Relaxed structures: CrAlSe3

One point defect at a time was put into CrAlSe3: Al vacancy; Se-on-Al antisite; Cr interstitial. The perfect cell has 30 atoms. Its lattice was held, and the atoms relaxed.

CrAlSe3 (started in Cmc21), spin-polarized, relaxed in rVV10:
{"group": "Cc", "cell": {"a": 3.823, "b": 19.389, "c": 6.218, "beta": 90.0}, "sites": [["Al", "4a", 0.4999, 0.3811, 0.0013], ["Cr", "4a", 0, 0.3294, 0.5686], ["Se", "4a", 0, 0.2269, 0.298], ["Se", "4a", 0.0001, 0.1065, 0.8822], ["Se", "4a", 0.4999, 0.0644, 0.3316]]}

A neutral Al vacancy in CrAlSe3 (Cmc21), 30-atom cell, spin-polarized, relaxed in r2SCAN+rVV10 (doubtful):
29
Lattice="-3.7719 0 6.1392 -7.5439 0 -6.1392 5.6579 -9.6855 0" pbc="T T T"
Cr -3.73 -6.417 -5.692
Se -3.933 -8.192 -3.98
Se -7.538 -2.152 -3.821
Se -3.771 -2.139 -3.827
Al -1.916 -7.331 -3.038
Cr -5.652 -3.426 -2.682
Cr -1.872 -3.311 -2.653
Se -7.547 -4.439 -1.256
Se 0.003 -4.417 -1.252
Se -3.765 -4.42 -1.249
Se -5.657 -1.331 -1.073
Se -9.426 -1.292 -1.032
Se -1.883 -1.28 -1.023
Se -1.878 -7.605 -0.698
Se 1.892 -7.603 -0.724
Se -5.672 -7.51 -0.745
Al -7.54 -2.365 -0.028
Al 0.003 -2.353 -0.019
Al -3.772 -2.345 -0.013
Cr -3.826 -6.396 0.405
Cr 0.031 -6.378 0.482
Se -5.645 -5.271 1.834
Se -1.913 -5.275 1.811
Se 1.907 -5.301 1.79
Se -3.795 -8.394 2.054
Se 0.138 -8.213 2.135
Se -3.771 -2.084 2.322
Al -1.871 -7.329 3.076
Cr -1.899 -3.331 3.483

A neutral Al vacancy in CrAlSe3 (Cmc21), 30-atom cell, spin-polarized, relaxed in rVV10:
29
Lattice="-3.8228 0 6.2176 -7.6457 0 -6.2176 5.7342 -9.6944 0" pbc="T T T"
Cr -3.798 -6.478 -5.711
Se -3.958 -8.285 -4.045
Se -7.654 -2.1 -3.857
Se -3.804 -2.086 -3.874
Al -1.944 -7.396 -3.077
Cr -5.724 -3.415 -2.781
Cr -1.894 -3.305 -2.694
Se -7.638 -4.44 -1.291
Se -3.822 -4.41 -1.279
Se -0.002 -4.423 -1.257
Se -9.557 -1.25 -1.052
Se -5.733 -1.288 -1.113
Se -1.905 -1.236 -1.054
Se -5.763 -7.474 -0.771
Se 1.912 -7.668 -0.685
Se -1.904 -7.633 -0.693
Al -7.636 -2.338 -0.038
Al -3.825 -2.306 -0.017
Al 0 -2.325 -0.014
Cr -3.899 -6.43 0.382
Cr 0.046 -6.428 0.56
Se 1.939 -5.228 1.748
Se -5.725 -5.296 1.866
Se -1.945 -5.299 1.852
Se -3.834 -8.441 2.067
Se 0.131 -8.273 2.187
Se -3.82 -2.061 2.358
Al -1.891 -7.386 3.144
Cr -1.924 -3.331 3.529

A neutral Se-on-Al antisite in CrAlSe3 (Cmc21), 30-atom cell, spin-polarized, relaxed in r2SCAN+rVV10:
30
Lattice="-3.7719 0 6.1392 -7.5439 0 -6.1392 5.6579 -9.6855 0" pbc="T T T"
Cr -3.807 -6.293 -5.687
Se -3.703 -8.318 -4.156
Se -3.747 -2.061 -3.851
Se -7.569 -2.051 -3.831
Al -1.84 -7.304 -2.994
Cr -5.651 -3.324 -2.744
Cr -1.908 -3.31 -2.68
Se -7.487 -4.47 -1.388
Se -3.815 -4.483 -1.297
Se -0.041 -4.427 -1.347
Se -1.899 -1.352 -1.019
Se -9.43 -1.332 -1.028
Se -5.684 -1.343 -1.037
Se -1.89 -7.636 -0.668
Se 1.894 -7.569 -0.705
Se -5.772 -7.926 -0.322
Al -7.567 -2.461 -0.032
Al -3.807 -2.411 -0.038
Al 0.017 -2.416 -0.012
Cr 0.027 -6.286 0.412
Cr -3.801 -6.418 0.481
Se 1.885 -4.892 1.413
Se -5.668 -5.273 1.836
Se -1.895 -5.235 1.776
Se 0.078 -8.283 2.094
Se -3.703 -8.379 2.165
Se -3.789 -2.092 2.295
Al -1.852 -7.216 3.131
Se 1.905 -7.423 3.445
Cr -1.893 -3.3 3.454

A neutral Se-on-Al antisite in CrAlSe3 (Cmc21), 30-atom cell, spin-polarized, relaxed in rVV10:
30
Lattice="-3.8228 0 6.2176 -7.6457 0 -6.2176 5.7342 -9.6944 0" pbc="T T T"
Cr -3.849 -6.322 -5.757
Se -3.755 -8.379 -4.203
Se -7.665 -2.029 -3.871
Se -3.798 -2.039 -3.892
Al -1.871 -7.342 -3.022
Cr -5.725 -3.331 -2.782
Cr -1.929 -3.299 -2.717
Se -7.589 -4.464 -1.391
Se -0.037 -4.414 -1.354
Se -3.862 -4.475 -1.308
Se -9.553 -1.286 -1.058
Se -5.754 -1.295 -1.073
Se -1.927 -1.3 -1.051
Se -1.923 -7.671 -0.663
Se 1.924 -7.614 -0.7
Se -5.815 -7.939 -0.314
Al -7.659 -2.415 -0.035
Al -3.855 -2.372 -0.036
Al 0.013 -2.367 -0.013
Cr 0.023 -6.311 0.415
Cr -3.85 -6.427 0.491
Se 1.913 -4.915 1.441
Se -1.917 -5.25 1.811
Se -5.745 -5.284 1.867
Se 0.031 -8.344 2.061
Se -3.764 -8.429 2.186
Se -3.837 -2.057 2.333
Al -1.883 -7.268 3.176
Se 1.919 -7.485 3.47
Cr -1.917 -3.291 3.493

A neutral Cr interstitial in CrAlSe3 (Cmc21), 30-atom cell, spin-polarized, relaxed in r2SCAN+rVV10:
31
Lattice="-3.7719 0 6.1392 -7.5439 0 -6.1392 5.6579 -9.6855 0" pbc="T T T"
Cr -3.75 -6.419 -5.698
Se -3.782 -8.463 -4.091
Se -3.768 -2.197 -3.838
Se -7.515 -2.043 -3.809
Al -1.904 -7.401 -3.052
Cr -5.688 -3.362 -2.635
Cr -1.852 -3.358 -2.618
Cr -3.747 -0.039 -2.403
Se -3.785 -4.452 -1.264
Se -7.563 -4.385 -1.202
Se 0.035 -4.369 -1.236
Se -5.611 -1.293 -0.955
Se -9.442 -1.164 -1.012
Se -1.921 -1.322 -0.936
Se 1.888 -7.581 -0.837
Se -5.648 -7.65 -0.716
Se -1.9 -7.632 -0.736
Al -7.606 -2.285 -0.057
Al 0.073 -2.322 0.021
Al -3.778 -2.467 0.067
Cr -3.776 -6.392 0.414
Cr -0.025 -6.382 0.397
Se -1.89 -5.106 1.721
Se 1.868 -5.346 1.841
Se -5.64 -5.328 1.863
Se -3.689 -8.423 2.156
Se -0.083 -8.421 2.153
Se -3.803 -2.052 2.355
Al -1.89 -7.049 3.005
Al 1.898 -7.398 3.1
Cr -1.89 -3.235 3.499

A neutral Cr interstitial in CrAlSe3 (Cmc21), 30-atom cell, spin-polarized, relaxed in rVV10:
31
Lattice="-3.8228 0 6.2176 -7.6457 0 -6.2176 5.7342 -9.6944 0" pbc="T T T"
Cr -3.795 -6.43 -5.771
Se -3.833 -8.506 -4.152
Se -3.82 -2.2 -3.876
Se -7.616 -2.012 -3.839
Al -1.929 -7.439 -3.08
Cr -5.773 -3.367 -2.67
Cr -1.873 -3.363 -2.654
Cr -3.805 -0.031 -2.447
Se -3.837 -4.464 -1.285
Se 0.038 -4.368 -1.25
Se -7.668 -4.389 -1.219
Se -5.685 -1.272 -0.975
Se -1.956 -1.3 -0.96
Se -9.573 -1.125 -1.03
Se 1.916 -7.587 -0.847
Se -5.724 -7.691 -0.71
Se -1.922 -7.673 -0.729
Al -7.716 -2.263 -0.053
Al 0.076 -2.296 0.036
Al -3.831 -2.457 0.079
Cr -3.826 -6.411 0.408
Cr -0.027 -6.39 0.393
Se -1.915 -5.094 1.721
Se 1.893 -5.355 1.861
Se -5.71 -5.343 1.885
Se -3.734 -8.463 2.18
Se -0.08 -8.453 2.166
Se -3.857 -2.025 2.398
Al -1.912 -7.049 3.039
Al 1.927 -7.431 3.15
Cr -1.916 -3.224 3.542
